Relaxed point defects in InSe (P63/mmc)

Each is one defect in a periodic cell, named by the atoms that it adds and removes. Nearby atoms may have rearranged, and its site needn't be the most stable one. Unless it was free, the lattice is the bulk crystal's, which may come from another functional.

One interstitial C atom (CIn28Se28, charge +2), loosely relaxed in r2SCAN+rVV10:
57
Lattice="-8.0333 6.957 0 -10.0416 -3.4785 0 -2.0083 3.4785 16.9321" pbc="T T T"
Se -15.923 4.6 1.537
Se -13.965 1.147 1.602
Se -1.939 1.143 1.551
Se -9.947 1.173 1.552
Se -5.933 1.153 1.611
Se -11.951 4.612 1.615
Se -7.931 4.621 1.647
In -9.916 -1.183 2.709
In -9.949 5.81 2.842
In -5.926 -1.176 2.864
In -15.949 2.322 2.88
In -11.943 2.286 2.86
In -7.949 2.28 2.867
In -3.908 2.309 2.855
In -9.834 -1.23 5.471
In -9.925 5.658 5.649
In -15.965 2.301 5.666
In -11.986 2.284 5.655
In -7.841 2.291 5.672
In -3.918 2.316 5.653
In -13.935 5.76 5.653
Se -1.816 1.125 6.818
Se -9.927 1.056 6.855
Se -15.973 4.63 6.921
Se -11.946 4.584 6.948
Se -13.97 1.129 6.955
Se -5.88 1.11 6.952
Se -7.916 4.589 6.954
Se -11.012 -0.641 9.037
Se -8.135 2.28 10.038
Se -14.215 5.808 10.004
Se -10.133 5.882 10.043
Se -6.158 5.871 9.998
Se -12.078 2.349 10.065
Se -4.073 2.345 10.074
C -18.169 5.839 10.48
In -6.114 1.149 11.3
In -8.135 4.648 11.267
In -16.274 4.716 11.272
In -12.169 4.699 11.289
In -4.131 4.719 11.28
In -10.094 1.166 11.414
In -10.1 8.132 11.422
In -8.077 4.639 14.048
In -16.143 4.628 14.065
In -12.127 4.635 14.072
In -4.108 4.649 14.061
In -14.1 8.081 14.083
In -10.093 1.108 14.239
In -10.068 8.131 14.253
Se -12.129 2.313 15.344
Se -8.052 2.331 15.337
Se -14.128 5.769 15.349
Se -10.094 5.754 15.343
Se -6.096 5.8 15.351
Se -12.121 9.297 15.358
Se -18.086 5.764 15.47

One interstitial C atom (CIn28Se28, charge +4), loosely relaxed in r2SCAN+rVV10:
57
Lattice="-8.0333 6.957 0 -10.0416 -3.4785 0 -2.0083 3.4785 16.9321" pbc="T T T"
C -9.279 6.227 0.34
Se -1.952 0.763 1.257
Se -8.3 4.894 1.252
Se -8.026 -2.362 1.43
Se -10.223 1.038 1.46
Se -14.219 1.054 1.464
Se -6.193 1.153 1.489
Se -12.155 4.595 1.53
In -10.037 -1.306 2.73
In -6.097 -1.182 2.816
In -12.21 2.233 2.764
In -16.108 2.379 2.79
In -8.256 2.014 2.873
In -4.389 2.382 2.918
In -10.298 5.601 3.085
In -10.16 -1.262 5.542
In -12.172 2.268 5.549
In -14.164 5.729 5.599
In -6.161 5.731 5.6
In -4.087 2.229 5.71
In -8.156 2.295 5.693
In -10.148 5.722 5.894
Se -14.179 1.114 6.824
Se -10.182 1.059 6.795
Se -16.198 4.577 6.827
Se -6.144 1.088 6.866
Se -2.078 1.143 6.946
Se -12.22 4.529 6.924
Se -8.087 4.56 6.971
Se -11.877 2.415 10.047
Se -3.844 2.423 10.041
Se -9.874 5.89 10.034
Se -5.861 5.903 10.033
Se -7.868 2.398 10.116
Se -17.898 5.902 10.069
Se -13.889 5.924 10.082
In -9.905 1.25 11.34
In -13.903 1.263 11.265
In -5.82 1.286 11.308
In -15.897 4.727 11.313
In -11.879 4.735 11.305
In -7.868 4.753 11.313
In -9.881 8.208 11.266
In -9.936 1.238 14.125
In -13.912 1.458 14.06
In -15.887 4.698 14.1
In -7.869 4.709 14.088
In -11.865 4.769 14.086
In -14.057 8.118 14.133
In -9.7 8.082 14.059
Se -7.907 2.412 15.402
Se -11.9 2.457 15.394
Se -17.875 5.868 15.382
Se -13.884 5.861 15.409
Se -9.858 5.855 15.409
Se -5.89 5.878 15.413
Se -11.721 9.45 15.439

One interstitial C atom (CIn28Se28), loosely relaxed in r2SCAN+rVV10:
57
Lattice="-8.0333 6.957 0 -10.0416 -3.4785 0 -2.0083 3.4785 16.9321" pbc="T T T"
Se -14.14 1.138 1.538
Se -6.13 1.109 1.517
Se -12.143 4.569 1.543
Se -8.095 4.585 1.532
Se -8.107 -2.374 1.556
Se -10.136 1.137 1.554
Se -2.113 1.099 1.556
In -10.127 -1.2 2.766
In -6.094 -1.196 2.81
In -16.145 2.267 2.833
In -12.136 2.267 2.844
In -8.106 2.275 2.819
In -4.132 2.288 2.773
In -10.118 5.716 2.787
In -10.141 -1.261 5.529
In -4.188 2.258 5.543
In -12.167 2.229 5.636
In -8.105 2.251 5.609
In -10.144 5.632 5.56
In -14.13 5.721 5.596
In -6.124 5.702 5.621
Se -2.173 1.042 6.709
Se -16.166 4.575 6.838
Se -10.121 1.05 6.851
Se -14.172 1.057 6.896
Se -6.126 1.075 6.886
Se -12.149 4.548 6.897
Se -8.141 4.562 6.904
Se -10.567 -1.206 9.086
Se -11.898 2.339 10.067
Se -7.971 2.305 10.095
Se -3.921 2.381 10.133
Se -13.995 5.826 10.08
Se -9.953 5.886 10.108
Se -5.974 5.911 10.052
C -17.796 6.034 10.695
In -13.985 1.293 11.308
In -11.977 4.66 11.335
In -7.937 4.655 11.31
In -5.945 1.184 11.35
In -16.071 4.755 11.372
In -9.867 8.226 11.364
In -9.963 1.161 11.472
In -15.902 4.675 14.141
In -11.965 4.688 14.119
In -7.878 4.679 14.096
In -3.911 4.74 14.099
In -13.958 8.151 14.13
In -9.921 1.302 14.225
In -9.837 8.229 14.181
Se -9.904 5.862 15.316
Se -11.91 9.347 15.328
Se -5.911 5.84 15.425
Se -17.899 5.882 15.432
Se -13.918 5.865 15.439
Se -11.979 2.403 15.453
Se -7.861 2.414 15.452

One interstitial C atom (CIn28Se28, charge -2), loosely relaxed in r2SCAN+rVV10:
57
Lattice="-8.0333 6.957 0 -10.0416 -3.4785 0 -2.0083 3.4785 16.9321" pbc="T T T"
Se -14.062 1.254 1.468
Se -6.028 1.273 1.47
Se -12.067 4.752 1.48
Se -8.053 4.765 1.472
Se -8.041 -2.197 1.558
Se -10.069 1.261 1.562
Se -2.025 1.263 1.574
In -8.013 2.451 2.745
In -10.053 -1.056 2.832
In -6.001 -1.02 2.783
In -16.062 2.394 2.756
In -4.055 2.444 2.799
In -12.098 2.454 2.773
In -10.059 5.864 2.794
In -16.039 2.356 5.528
In -12.108 2.405 5.543
In -8.036 2.425 5.512
In -10.059 -1.09 5.608
In -4.068 2.307 5.573
In -14.04 5.821 5.559
In -10.067 5.843 5.566
Se -14.077 1.18 6.825
Se -6.1 1.2 6.833
Se -2.039 1.194 6.838
Se -10.066 1.306 6.763
Se -16.056 4.667 6.796
Se -8.029 4.714 6.82
Se -12.05 4.698 6.872
Se -10.014 -0.902 8.892
Se -8.059 2.147 10.146
Se -11.967 2.166 10.142
Se -3.944 2.205 10.121
Se -14.09 5.643 10.144
Se -10.029 5.737 10.139
Se -6.045 5.74 10.131
C -18.059 5.696 10.755
In -5.984 1.035 11.342
In -4.014 4.561 11.334
In -12.036 4.508 11.364
In -8.043 4.492 11.351
In -16.251 4.636 11.414
In -9.844 8.123 11.397
In -10.027 0.839 11.472
In -8.008 4.561 14.139
In -4.018 4.561 14.13
In -14.042 8.036 14.136
In -10.031 1.158 14.22
In -16.019 4.55 14.176
In -12.042 4.552 14.151
In -10.039 8.032 14.165
Se -18.05 5.733 15.441
Se -10.018 5.684 15.432
Se -12.056 9.212 15.43
Se -12.1 2.255 15.472
Se -7.963 2.266 15.465
Se -14.009 5.744 15.456
Se -6.006 5.695 15.451

One interstitial C atom (CIn28Se28, charge -1, atomic moments summing to 0.6 μB), loosely relaxed in r2SCAN+rVV10:
57
Lattice="-8.0333 6.957 0 -10.0416 -3.4785 0 -2.0083 3.4785 16.9321" pbc="T T T"
Se -8.044 -2.238 1.534
Se -14.066 1.243 1.486
Se -2.046 1.233 1.537
Se -10.071 1.25 1.534
Se -6.053 1.255 1.491
Se -12.059 4.715 1.5
Se -8.062 4.72 1.505
In -10.065 -1.078 2.762
In -6.014 -1.057 2.758
In -16.076 2.377 2.76
In -12.085 2.412 2.791
In -8.042 2.409 2.787
In -4.057 2.418 2.774
In -10.06 5.861 2.793
In -10.058 -1.082 5.528
In -16.058 2.323 5.537
In -4.082 2.389 5.548
In -14.014 5.881 5.531
In -12.075 2.404 5.57
In -8.052 2.415 5.566
In -10.05 5.817 5.571
Se -16.035 4.681 6.718
Se -10.063 1.242 6.805
Se -6.065 1.222 6.843
Se -2.061 1.212 6.759
Se -14.069 1.214 6.855
Se -12.063 4.712 6.872
Se -8.031 4.716 6.869
Se -18.025 5.557 8.931
Se -11.97 2.195 10.122
Se -8.043 2.175 10.115
Se -10.027 5.777 10.127
Se -6.04 5.77 10.131
Se -3.914 2.232 10.154
Se -14.113 5.67 10.157
C -18.062 5.713 10.787
In -5.978 1.071 11.341
In -8.046 4.518 11.336
In -4.008 4.598 11.347
In -10.016 0.885 11.428
In -12.032 4.542 11.351
In -16.231 4.612 11.467
In -9.856 8.098 11.461
In -12.038 4.579 14.137
In -8.014 4.581 14.125
In -4.006 4.601 14.135
In -14.047 8.078 14.128
In -10.032 1.166 14.187
In -16.042 4.594 14.226
In -10.034 8.065 14.22
Se -7.982 2.289 15.447
Se -10.016 5.706 15.428
Se -6.016 5.72 15.438
Se -14.003 5.778 15.434
Se -12.061 9.25 15.432
Se -12.074 2.29 15.456
Se -18.056 5.777 15.473

One interstitial C atom (CIn28Se28, charge +1, atomic moments summing to 0.6 μB), loosely relaxed in r2SCAN+rVV10:
57
Lattice="-8.0333 6.957 0 -10.0416 -3.4785 0 -2.0083 3.4785 16.9321" pbc="T T T"
Se -8.018 -2.397 1.547
Se -10.058 1.131 1.548
Se -2.05 1.081 1.531
Se -14.067 1.111 1.555
Se -6.052 1.098 1.553
Se -12.077 4.554 1.559
Se -8.024 4.562 1.558
In -10.053 -1.225 2.719
In -6.027 -1.215 2.83
In -12.06 2.246 2.842
In -8.041 2.249 2.834
In -16.068 2.254 2.842
In -4.037 2.265 2.797
In -10.049 5.711 2.784
In -10.043 -1.303 5.479
In -12.12 2.229 5.638
In -7.982 2.241 5.627
In -4.062 2.245 5.573
In -10.058 5.605 5.557
In -14.054 5.713 5.617
In -6.044 5.696 5.632
Se -2.042 1.011 6.736
Se -10.043 1.016 6.816
Se -14.096 1.047 6.921
Se -6.017 1.062 6.909
Se -12.066 4.537 6.908
Se -8.058 4.542 6.913
Se -16.101 4.567 6.854
Se -10.526 -0.951 9.026
Se -8.057 2.324 10.083
Se -11.972 2.364 10.077
Se -3.983 2.408 10.109
Se -14.095 5.852 10.058
Se -10.023 5.938 10.077
Se -6.053 5.939 10.054
C -17.96 6.004 10.698
In -6.015 1.211 11.333
In -14.065 1.302 11.312
In -12.051 4.709 11.306
In -8.031 4.688 11.298
In -16.132 4.772 11.376
In -9.972 8.248 11.387
In -10.031 1.223 11.49
In -12.021 4.697 14.092
In -7.973 4.684 14.082
In -3.993 4.728 14.097
In -14.02 8.152 14.113
In -16.015 4.687 14.153
In -9.939 8.207 14.214
In -9.996 1.243 14.262
Se -9.985 5.841 15.343
Se -11.999 9.349 15.346
Se -12.045 2.403 15.414
Se -7.941 2.402 15.416
Se -13.997 5.849 15.399
Se -5.996 5.841 15.4
Se -17.993 5.857 15.469

One interstitial C atom (CIn28Se28, charge +3, atomic moments summing to 0.6 μB), loosely relaxed in r2SCAN+rVV10:
57
Lattice="-8.0333 6.957 0 -10.0416 -3.4785 0 -2.0083 3.4785 16.9321" pbc="T T T"
C -9.191 6.273 0.345
Se -1.991 0.75 1.325
Se -8.343 4.845 1.339
Se -8.056 -2.38 1.426
Se -14.219 1.026 1.475
Se -10.256 1.036 1.452
Se -6.236 1.135 1.482
Se -12.183 4.584 1.521
In -10.091 -1.32 2.691
In -16.17 2.326 2.733
In -6.133 -1.201 2.801
In -8.299 2.065 2.831
In -12.233 2.231 2.768
In -4.387 2.32 2.886
In -10.341 5.601 3.084
In -10.174 -1.275 5.502
In -6.182 5.719 5.546
In -12.185 2.261 5.552
In -14.176 5.707 5.585
In -4.098 2.205 5.686
In -8.182 2.298 5.663
In -10.179 5.702 5.867
Se -10.193 1.043 6.776
Se -14.208 1.096 6.792
Se -6.169 1.079 6.83
Se -16.217 4.557 6.795
Se -2.089 1.128 6.927
Se -12.243 4.516 6.934
Se -8.102 4.56 6.949
Se -17.889 5.914 10.047
Se -5.841 5.911 10.045
Se -11.852 2.427 10.053
Se -7.839 2.404 10.11
Se -3.842 2.422 10.074
Se -13.88 5.937 10.098
Se -9.862 5.896 10.058
In -13.877 1.276 11.279
In -9.874 1.256 11.343
In -15.897 4.745 11.32
In -11.875 4.741 11.323
In -7.849 4.748 11.317
In -9.855 8.226 11.284
In -5.82 1.283 11.368
In -9.884 1.257 14.121
In -13.865 1.441 14.075
In -15.869 4.728 14.106
In -7.839 4.727 14.095
In -11.845 4.777 14.103
In -9.686 8.144 14.078
In -13.996 8.148 14.193
Se -7.884 2.44 15.427
Se -11.857 2.461 15.403
Se -17.843 5.9 15.408
Se -13.862 5.861 15.436
Se -9.832 5.893 15.401
Se -5.85 5.895 15.405
Se -11.719 9.451 15.439
